Relaxed surfaces of NiPt2Rh2 (I4/mmm)

Miller indices refer to the conventional cell with roughly a = 2.7 Å, c = 18.8 Å. A slab's termination, or an adsorbate's site, needn't be the most stable one. Unless it was free, the lattice is the bulk crystal's, which may come from another functional.

A (105) slab (5 Ni, 10 Pt and 10 Rh atoms, net moment 2.4 μB), relaxed in r2SCAN:
25
Lattice="2.7181 0 0 -1.3591 11.5477 0 0 0 23.2507" pbc="T T F"
Ni 1.359 6.739 7.221
Pt 0 9.009 7.201
Rh 1.359 2.114 7.278
Pt 0 4.543 7.289
Rh 1.359 11.39 7.259
Rh 1.359 0.515 9.421
Ni 1.359 5.137 9.388
Pt 0 7.388 9.377
Rh 1.359 9.791 9.446
Pt 0 2.893 9.53
Pt 0 5.79 11.523
Ni 1.359 3.55 11.625
Rh 1.359 8.196 11.647
Rh 0 10.452 11.603
Pt 0 1.311 11.727
Pt 0 4.207 13.721
Rh 1.359 6.585 13.829
Rh 0 8.857 13.805
Ni 1.359 1.963 13.863
Pt 1.359 11.26 13.873
Ni 1.359 0.362 16.029
Pt 0 2.557 15.962
Rh 1.359 4.986 15.973
Rh 0 7.258 15.992
Pt 1.359 9.639 16.05

A (103) slab (5 Ni, 10 Pt and 10 Rh atoms, net moment 14.3 μB), relaxed in r2SCAN:
25
Lattice="2.7181 0 0 -1.3591 10.1881 0 0 0 26.276" pbc="T T F"
Rh 0 3.32 7.256
Pt 1.359 1.046 7.653
Ni 1.359 9.067 8.194
Pt 0 6.946 8.667
Rh 1.359 4.617 9.067
Rh 0 2.353 9.661
Pt 0 10.167 10.157
Ni 1.359 7.967 10.618
Pt 0 5.791 11.185
Rh 1.359 3.469 11.616
Rh 0 1.277 12.157
Pt 0 9.055 12.59
Ni 1.359 6.925 13.138
Pt 0 4.794 13.686
Rh 1.359 2.385 14.119
Rh 0 0.192 14.66
Pt 0 8.058 15.091
Ni 1.359 5.882 15.658
Pt 0 3.682 16.119
Rh 1.359 1.309 16.615
Rh 1.359 9.233 17.209
Pt 0 6.903 17.609
Ni 1.359 4.782 18.082
Pt 0 2.615 18.623
Rh 1.359 0.341 19.02

A (107) slab (6 Ni, 12 Pt and 12 Rh atoms, net moment 3.3 μB), relaxed in r2SCAN with the first 12 atoms held:
30
Lattice="2.7181 0 0 -1.3591 13.3296 0 0 0 25.4553" pbc="T T F"
Pt 0 7.243 10.67
Ni 1.359 9.45 10.978
Pt 0 11.656 11.286
Rh 0 0.694 11.758
Rh 1.359 2.936 12.102
Pt 0 5.303 12.574
Ni 1.359 7.51 12.882
Pt 0 9.716 13.19
Rh 1.359 12.084 13.662
Rh 1.359 0.996 14.006
Pt 0 3.363 14.478
Ni 1.359 5.57 14.786
Ni 0 0.176 7.298
Pt 1.359 2.316 7.519
Rh 0 4.606 7.969
Rh 1.359 6.835 8.338
Pt 0 9.222 8.778
Ni 1.359 11.369 8.974
Pt 1.359 0.221 9.411
Rh 0 2.635 9.872
Rh 1.359 4.896 10.201
Pt 0 7.794 15.065
Rh 1.359 10.137 15.551
Rh 0 12.418 15.874
Pt 0 1.456 16.421
Ni 1.359 3.653 16.715
Pt 0 5.815 16.973
Rh 1.359 8.199 17.407
Rh 0 10.409 17.791
Pt 1.359 12.698 18.152

A (001) slab (4 Ni, 8 Pt and 8 Rh atoms, net moment 5.7 μB), relaxed in r2SCAN:
20
Lattice="2.7181 0 0 0 5.4363 0 0 0 33.0133" pbc="T T F"
Ni 0 0 7.375
Pt 1.359 1.395 8.955
Pt 1.359 4.041 8.955
Rh 0 0 10.946
Rh 0 2.718 10.9
Rh 1.359 1.357 12.742
Rh 1.359 4.079 12.742
Pt 0 0 14.748
Pt 0 2.718 14.732
Ni 1.359 1.361 16.507
Ni 1.359 4.076 16.507
Pt 0 0 18.265
Pt 0 2.718 18.282
Rh 1.359 1.357 20.271
Rh 1.359 4.079 20.271
Rh 0 0 22.068
Rh 0 2.718 22.114
Pt 1.359 1.395 24.059
Pt 1.359 4.041 24.059
Ni 0 0 25.638
